Relaxed crystal structures

TlTe (R3m), relaxed in r2SCAN+rVV10:
{"group": "R3m", "cell": {"a": 4.442, "c": 26.079}, "sites": [["Tl", "3a", 0, 0, 0.0539], ["Tl", "3a", 0, 0, 0.9446], ["Te", "3a", 0, 0, 0.441], ["Te", "3a", 0, 0, 0.2247]]}

PtTe2 (Pbca), relaxed in r2SCAN+rVV10:
{"group": "Pbca", "cell": {"a": 6.161, "b": 6.379, "c": 8.533}, "sites": [["Pt", "4a", 0, 0, 0], ["Te", "8c", 0.1211, 0.1311, 0.4024]]}

TlTe (R3m), relaxed in vdW-DF-cx:
{"group": "R3m", "cell": {"a": 4.455, "c": 25.42}, "sites": [["Tl", "3a", 0, 0, 0.0555], ["Tl", "3a", 0, 0, 0.9418], ["Te", "3a", 0, 0, 0.4457], ["Te", "3a", 0, 0, 0.2197]]}
